Relaxed point defects in Mg4V2O9 (P-3c1)

Each is one defect in a periodic cell, named by the atoms that it adds and removes. Nearby atoms may have rearranged, and its site needn't be the most stable one. Unless it was free, the lattice is the bulk crystal's, which may come from another functional.

N in place of one O atom (Mg72NO161V36, charge -1), loosely relaxed in r2SCAN:
270
Lattice="-15.0799 0 0 -7.54 -13.0596 0 -7.54 4.3532 13.5818" pbc="T T T"
Mg -10.008 -5.796 0.246
Mg -5.045 -5.786 0.243
Mg -17.592 -10.158 0.266
Mg -12.555 -10.16 0.269
Mg -7.534 -10.15 0.262
Mg -15.076 -5.805 0.266
Mg -2.518 -1.462 0.261
Mg -12.566 -1.446 0.268
Mg -7.551 -1.446 0.296
O -11.65 -11.751 1.178
O -21.708 -11.746 1.167
O -16.676 -11.738 1.183
O -14.389 -10.151 1.179
O -9.367 -10.157 1.174
O -19.424 -10.148 1.172
O -16.668 -8.575 1.176
O -11.643 -8.576 1.177
O -6.615 -8.569 1.17
O -19.198 -7.385 1.171
O -14.161 -7.393 1.178
O -9.139 -7.401 1.18
O -16.905 -5.805 1.176
O -11.865 -5.798 1.172
O -6.861 -5.798 1.191
O -14.151 -4.225 1.174
O -9.137 -4.22 1.221
O -4.099 -4.225 1.177
O -16.676 -3.045 1.169
O -11.656 -3.032 1.187
O -6.623 -3.038 1.21
O -14.395 -1.45 1.168
O -9.38 -1.432 1.211
O -4.346 -1.45 1.173
O -11.647 0.141 1.176
O -6.617 0.137 1.183
O -1.592 0.125 1.168
V -20.105 -8.698 1.962
V -15.075 -8.705 1.969
V -10.047 -8.709 1.969
V -17.591 -4.355 1.962
V -12.557 -4.362 1.967
V -7.537 -4.357 1.982
V -15.077 -0.003 1.961
V -10.059 0.017 1.978
V -5.02 -0.009 1.969
Mg -20.107 -11.606 2.606
Mg -15.07 -11.611 2.616
Mg -10.047 -11.613 2.606
Mg -17.59 -7.258 2.608
Mg -12.556 -7.26 2.609
Mg -7.537 -7.256 2.606
Mg -15.074 -2.907 2.604
Mg -10.048 -2.898 2.631
Mg -5.025 -2.908 2.61
O -23.325 -11.83 3.385
O -18.305 -11.825 3.399
O -13.269 -11.828 3.404
O -20.817 -9.939 3.394
O -15.785 -9.941 3.398
O -10.756 -9.945 3.398
O -18.678 -8.71 3.394
O -13.649 -8.709 3.397
O -8.623 -8.712 3.398
O -20.816 -7.478 3.396
O -15.785 -7.478 3.394
O -10.758 -7.478 3.4
O -18.302 -5.591 3.396
O -13.271 -5.591 3.391
O -8.241 -5.594 3.418
O -16.164 -4.36 3.391
O -11.139 -4.357 3.402
O -6.111 -4.353 3.417
O -18.301 -3.126 3.391
O -13.274 -3.126 3.398
O -8.25 -3.122 3.424
O -15.788 -1.237 3.384
O -10.762 -1.228 3.411
O -5.731 -1.235 3.4
O -13.651 -0.005 3.385
O -8.624 0.004 3.41
O -3.596 -0.004 3.394
Mg -22.615 -10.164 4.187
Mg -17.588 -10.159 4.183
Mg -12.555 -10.16 4.185
Mg -20.105 -5.811 4.187
Mg -15.072 -5.808 4.178
Mg -10.046 -5.809 4.188
Mg -17.586 -1.459 4.176
Mg -12.564 -1.452 4.183
Mg -7.53 -1.452 4.193
V -20.106 -8.716 4.823
V -15.07 -8.715 4.824
V -10.043 -8.715 4.827
V -17.59 -4.364 4.818
V -12.558 -4.353 4.824
V -7.533 -4.357 4.837
V -15.074 -0.005 4.818
V -10.042 -0.008 4.832
V -5.014 -0.001 4.828
O -24.215 -10.026 5.619
O -19.189 -10.027 5.614
O -14.159 -10.027 5.617
O -21.692 -8.852 5.622
O -16.664 -8.842 5.616
O -11.64 -8.846 5.618
O -19.422 -7.268 5.615
O -14.388 -7.267 5.613
O -9.366 -7.269 5.622
O -21.703 -5.675 5.631
O -16.676 -5.677 5.61
O -11.65 -5.671 5.617
O -19.181 -4.494 5.618
O -14.155 -4.494 5.609
O -9.128 -4.492 5.63
O -16.909 -2.917 5.603
O -11.877 -2.911 5.618
O -6.85 -2.91 5.633
O -19.186 -1.321 5.615
O -14.16 -1.319 5.602
O -9.131 -1.316 5.629
O -16.667 -0.141 5.6
O -11.637 -0.136 5.618
O -6.606 -0.136 5.623
O -14.395 1.441 5.602
O -9.363 1.446 5.619
O -4.324 1.439 5.622
Mg -22.613 -7.271 6.53
Mg -17.591 -7.261 6.521
Mg -12.556 -7.261 6.525
Mg -20.098 -2.907 6.528
Mg -15.079 -2.905 6.507
Mg -10.046 -2.906 6.531
Mg -17.559 1.436 6.547
Mg -12.567 1.442 6.524
Mg -7.531 1.444 6.528
Mg -22.624 -10.199 7.092
Mg -17.585 -10.162 7.059
Mg -12.55 -10.167 7.063
Mg -20.105 -5.811 7.063
Mg -15.068 -5.814 7.055
Mg -10.045 -5.809 7.067
Mg -17.582 -1.459 7.057
Mg -7.525 -1.456 7.073
Mg -12.566 -1.448 7.069
O -13.466 -3.071 7.934
O -15.763 -1.482 7.919
O -13.465 0.154 7.927
O -25.805 -10.157 7.969
O -15.751 -10.158 7.963
O -20.777 -10.149 7.962
O -23.531 -8.583 7.972
O -18.504 -8.579 7.963
O -13.477 -8.583 7.962
O -21.013 -7.396 7.97
O -15.982 -7.402 7.96
O -10.957 -7.399 7.965
O -23.294 -5.804 7.973
O -18.272 -5.813 7.961
O -13.238 -5.812 7.962
O -21.021 -4.225 7.973
O -16.001 -4.243 7.953
O -10.96 -4.224 7.97
O -18.5 -3.051 7.96
O -8.443 -3.043 7.974
O -20.774 -1.453 7.976
O -10.726 -1.45 7.965
O -18.507 0.12 7.96
O -8.446 0.129 7.968
O -15.983 1.281 7.977
O -10.948 1.313 7.964
O -5.924 1.309 7.968
V -25.127 -8.715 8.764
V -20.099 -8.712 8.761
V -15.069 -8.712 8.756
V -22.613 -4.357 8.766
V -17.593 -4.364 8.755
V -12.559 -4.359 8.756
V -15.033 -0.086 8.793
V -20.086 -0.002 8.765
V -10.045 -0.002 8.759
Mg -22.616 -7.259 9.404
Mg -17.587 -7.266 9.395
Mg -12.558 -7.257 9.398
Mg -20.094 -2.903 9.408
Mg -15.085 -2.938 9.363
Mg -10.053 -2.902 9.408
Mg -17.546 1.434 9.397
Mg -12.565 1.441 9.393
Mg -7.527 1.444 9.399
O -14.309 -1.279 10.03
O -26.551 -8.705 10.186
O -21.52 -8.705 10.189
O -16.494 -8.716 10.181
O -24.418 -7.47 10.187
O -19.385 -7.475 10.185
O -14.362 -7.479 10.181
O -21.905 -5.59 10.193
O -16.879 -5.602 10.182
O -11.843 -5.59 10.183
O -24.037 -4.351 10.193
O -19.015 -4.369 10.18
O -13.985 -4.367 10.173
O -21.898 -3.124 10.193
O -16.88 -3.142 10.174
O -11.861 -3.117 10.184
O -19.372 -1.238 10.196
O -9.325 -1.235 10.184
O -21.516 -0.004 10.187
O -16.485 -0.024 10.174
O -11.459 -0.004 10.18
O -19.372 1.227 10.184
O -14.349 1.222 10.183
O -9.326 1.229 10.185
O -16.874 3.125 10.194
O -11.849 3.116 10.183
O -6.815 3.115 10.184
Mg -25.127 -5.804 10.976
Mg -20.102 -5.811 10.975
Mg -15.075 -5.811 10.969
Mg -22.609 -1.451 10.976
Mg -17.55 -1.461 10.989
Mg -12.597 -1.429 10.979
Mg -20.09 2.897 10.97
Mg -15.06 2.896 10.968
Mg -10.047 2.894 10.969
V -25.122 -8.705 11.619
V -20.096 -8.704 11.616
V -15.073 -8.712 11.61
V -22.613 -4.353 11.619
V -17.589 -4.36 11.61
V -12.56 -4.352 11.605
V -20.093 -0.007 11.615
V -10.052 -0.006 11.613
V -15.132 0.108 11.663
O -28.562 -8.84 12.405
O -23.536 -8.813 12.41
O -18.497 -8.841 12.403
O -25.811 -7.255 12.408
O -20.778 -7.255 12.41
O -15.755 -7.266 12.402
O -23.524 -5.665 12.414
O -18.5 -5.677 12.405
O -13.474 -5.67 12.399
O -26.048 -4.486 12.406
O -21.021 -4.486 12.413
O -15.998 -4.497 12.404
O -23.296 -2.909 12.412
O -18.281 -2.927 12.402
O -13.245 -2.923 12.403
O -21.015 -1.318 12.409
O -16.026 -1.349 12.411
O -10.946 -1.322 12.403
O -13.447 -0.162 12.404
O -23.532 -0.136 12.405
O -18.525 -0.134 12.427
O -20.78 1.447 12.402
O -10.731 1.44 12.405
O -8.444 3.035 12.402
O -18.505 3.052 12.417
O -13.455 3.061 12.419
N -15.744 1.434 12.468
Mg -27.643 -7.252 13.306
Mg -17.585 -7.261 13.31
Mg -22.607 -7.248 13.319
Mg -25.133 -2.903 13.313
Mg -20.097 -2.9 13.314
Mg -15.089 -2.875 13.278
Mg -22.613 1.447 13.305
Mg -12.596 1.419 13.282
Mg -17.617 1.458 13.343

N in place of one O atom (Mg72NO161V36, charge +1), loosely relaxed in r2SCAN:
270
Lattice="-15.0799 0 0 -7.54 -13.0596 0 -7.54 4.3532 13.5818" pbc="T T T"
Mg -17.594 -10.173 0.271
Mg -12.58 -10.167 0.276
Mg -7.55 -10.2 0.289
Mg -10.049 -5.862 0.317
Mg -15.095 -5.817 0.274
Mg -5.01 -5.819 0.298
Mg -12.6 -1.458 0.286
Mg -2.523 -1.462 0.289
Mg -7.51 -1.343 0.382
O -9.136 -4.23 1.134
O -6.683 -3.028 1.128
O -9.379 -1.474 1.146
O -21.708 -11.771 1.186
O -16.684 -11.772 1.166
O -11.649 -11.745 1.185
O -19.425 -10.173 1.176
O -14.411 -10.152 1.175
O -9.379 -10.175 1.19
O -16.684 -8.583 1.178
O -11.656 -8.59 1.187
O -6.622 -8.61 1.194
O -19.2 -7.413 1.18
O -14.18 -7.4 1.182
O -9.136 -7.432 1.207
O -16.927 -5.806 1.179
O -11.899 -5.818 1.193
O -6.853 -5.812 1.189
O -14.176 -4.237 1.188
O -4.117 -4.215 1.193
O -16.693 -3.048 1.19
O -11.682 -3.048 1.186
O -14.418 -1.462 1.192
O -4.363 -1.446 1.185
O -11.653 0.117 1.173
O -1.6 0.123 1.188
O -6.602 0.189 1.199
V -20.099 -8.733 1.978
V -15.092 -8.714 1.973
V -10.07 -8.735 1.985
V -17.603 -4.365 1.983
V -12.585 -4.373 1.98
V -7.552 -4.372 1.958
V -15.089 -0.012 1.984
V -10.062 -0.023 1.961
V -5.008 0.012 1.998
Mg -20.109 -11.624 2.614
Mg -15.082 -11.607 2.617
Mg -10.049 -11.616 2.623
Mg -17.598 -7.26 2.614
Mg -12.576 -7.267 2.621
Mg -7.548 -7.274 2.631
Mg -15.092 -2.909 2.625
Mg -10.061 -2.921 2.6
Mg -5.034 -2.901 2.615
O -23.333 -11.837 3.409
O -18.298 -11.836 3.386
O -13.279 -11.828 3.417
O -20.815 -9.952 3.404
O -10.768 -9.954 3.413
O -15.798 -9.944 3.401
O -18.687 -8.712 3.396
O -13.666 -8.714 3.405
O -8.636 -8.722 3.417
O -20.819 -7.482 3.402
O -15.8 -7.478 3.403
O -10.774 -7.489 3.407
O -18.309 -5.59 3.403
O -13.289 -5.596 3.41
O -8.268 -5.589 3.38
O -16.182 -4.355 3.411
O -11.152 -4.366 3.394
O -6.127 -4.355 3.377
O -18.313 -3.121 3.414
O -13.29 -3.133 3.404
O -8.258 -3.128 3.383
O -15.801 -1.239 3.415
O -10.762 -1.245 3.379
O -5.742 -1.236 3.404
O -13.659 -0.012 3.407
O -8.628 -0.017 3.381
O -3.605 -0.002 3.408
Mg -22.619 -10.168 4.19
Mg -17.596 -10.163 4.181
Mg -12.572 -10.156 4.197
Mg -20.113 -5.802 4.177
Mg -15.093 -5.81 4.194
Mg -10.064 -5.814 4.182
Mg -17.599 -1.454 4.207
Mg -12.564 -1.464 4.17
Mg -7.543 -1.462 4.182
V -20.108 -8.699 4.825
V -15.084 -8.708 4.83
V -10.054 -8.711 4.837
V -12.579 -4.364 4.827
V -7.548 -4.354 4.813
V -17.597 -4.347 4.837
V -15.083 -0.009 4.834
V -10.043 -0.006 4.812
V -5.038 -0.002 4.843
O -24.221 -10.026 5.633
O -19.185 -10.013 5.612
O -14.173 -10.021 5.627
O -21.699 -8.841 5.62
O -16.677 -8.845 5.623
O -11.65 -8.843 5.626
O -19.428 -7.259 5.621
O -14.411 -7.261 5.626
O -9.376 -7.26 5.62
O -21.715 -5.669 5.6
O -16.689 -5.663 5.63
O -11.662 -5.673 5.619
O -19.195 -4.488 5.62
O -14.165 -4.485 5.631
O -9.135 -4.494 5.61
O -16.92 -2.904 5.644
O -11.878 -2.915 5.609
O -6.862 -2.915 5.61
O -19.196 -1.307 5.635
O -14.175 -1.326 5.627
O -9.139 -1.322 5.608
O -16.671 -0.133 5.643
O -11.639 -0.147 5.596
O -6.628 -0.14 5.627
O -14.398 1.441 5.623
O -9.37 1.436 5.611
O -4.355 1.441 5.634
Mg -22.626 -7.252 6.515
Mg -17.596 -7.258 6.524
Mg -12.579 -7.257 6.523
Mg -20.108 -2.906 6.522
Mg -15.088 -2.899 6.542
Mg -10.046 -2.913 6.512
Mg -7.542 1.449 6.527
Mg -17.604 1.452 6.526
Mg -12.541 1.457 6.473
Mg -12.539 -1.498 7.013
Mg -17.588 -10.157 7.06
Mg -12.577 -10.155 7.072
Mg -22.612 -10.144 7.052
Mg -20.113 -5.804 7.057
Mg -15.097 -5.801 7.073
Mg -10.06 -5.804 7.056
Mg -7.545 -1.462 7.056
Mg -17.59 -1.436 7.101
O -13.43 0.117 7.877
O -20.777 -10.164 7.965
O -15.765 -10.16 7.974
O -25.822 -10.136 7.961
O -23.545 -8.566 7.956
O -18.519 -8.577 7.972
O -13.5 -8.572 7.975
O -21.022 -7.399 7.964
O -16.005 -7.397 7.977
O -10.981 -7.379 7.965
O -23.305 -5.806 7.96
O -18.285 -5.803 7.973
O -13.265 -5.798 7.974
O -21.033 -4.225 7.965
O -16.02 -4.209 7.979
O -10.99 -4.225 7.961
O -8.457 -3.05 7.961
O -18.518 -3.041 7.976
O -13.494 -3.029 7.979
O -20.79 -1.452 7.962
O -10.73 -1.459 7.955
O -18.499 0.145 8.018
O -8.458 0.122 7.964
O -15.977 1.322 8.013
O -10.951 1.302 7.958
O -5.937 1.307 7.983
O -15.794 -1.379 8.087
V -14.937 0.085 8.719
V -25.135 -8.675 8.752
V -20.11 -8.704 8.756
V -15.092 -8.708 8.767
V -22.626 -4.363 8.758
V -17.621 -4.357 8.771
V -12.579 -4.354 8.76
V -20.126 -0.022 8.776
V -10.043 -0.023 8.755
Mg -22.624 -7.266 9.4
Mg -17.606 -7.259 9.413
Mg -12.58 -7.264 9.407
Mg -20.115 -2.913 9.41
Mg -15.121 -2.929 9.393
Mg -10.055 -2.918 9.393
Mg -7.551 1.444 9.406
Mg -17.678 1.525 9.373
Mg -12.491 1.467 9.372
O -14.31 1.152 10.104
O -26.567 -8.72 10.186
O -21.546 -8.738 10.179
O -16.519 -8.71 10.199
O -24.427 -7.478 10.183
O -19.415 -7.495 10.199
O -14.379 -7.484 10.197
O -21.916 -5.599 10.185
O -16.887 -5.584 10.193
O -11.87 -5.593 10.191
O -24.051 -4.368 10.182
O -19.029 -4.369 10.193
O -14.003 -4.355 10.195
O -21.917 -3.134 10.187
O -16.91 -3.109 10.212
O -11.855 -3.137 10.182
O -14.431 -1.253 10.201
O -19.393 -1.237 10.187
O -9.351 -1.244 10.183
O -21.545 -0.021 10.182
O -11.493 -0.019 10.179
O -19.428 1.229 10.23
O -9.36 1.223 10.188
O -16.887 3.148 10.16
O -11.86 3.115 10.201
O -6.851 3.112 10.197
O -16.657 0.321 10.638
Mg -15.085 2.842 10.922
Mg -25.142 -5.818 10.974
Mg -20.121 -5.819 10.979
Mg -15.088 -5.816 10.983
Mg -22.634 -1.47 10.979
Mg -12.527 -1.488 10.977
Mg -20.136 2.908 10.988
Mg -10.061 2.896 10.987
Mg -17.657 -1.492 11.074
V -25.143 -8.741 11.611
V -20.142 -8.74 11.619
V -15.1 -8.718 11.625
V -22.631 -4.366 11.613
V -17.602 -4.384 11.63
V -12.574 -4.377 11.618
V -20.142 -0.001 11.632
V -10.06 -0.005 11.619
V -14.988 -0.256 11.665
N -16.205 1.07 11.811
O -23.552 -8.924 12.419
O -18.557 -8.865 12.425
O -28.585 -8.847 12.418
O -25.806 -7.285 12.403
O -20.812 -7.292 12.407
O -15.78 -7.277 12.42
O -23.544 -5.682 12.403
O -18.524 -5.695 12.411
O -13.486 -5.682 12.416
O -26.063 -4.506 12.411
O -21.042 -4.505 12.41
O -16.018 -4.535 12.426
O -18.3 -2.95 12.436
O -23.316 -2.924 12.407
O -13.243 -2.916 12.405
O -21.06 -1.33 12.404
O -10.965 -1.327 12.408
O -23.555 -0.139 12.411
O -20.818 1.436 12.432
O -10.746 1.434 12.415
O -18.539 3.032 12.408
O -13.558 2.983 12.396
O -8.471 3.03 12.422
O -15.971 -1.5 12.452
O -18.597 -0.219 12.472
O -13.447 -0.14 12.473
Mg -27.642 -7.271 13.312
Mg -22.644 -7.263 13.301
Mg -17.611 -7.274 13.323
Mg -25.141 -2.922 13.316
Mg -20.136 -2.909 13.321
Mg -22.644 1.439 13.335
Mg -17.698 1.407 13.328
Mg -12.571 1.467 13.34
Mg -15.055 -3.004 13.367
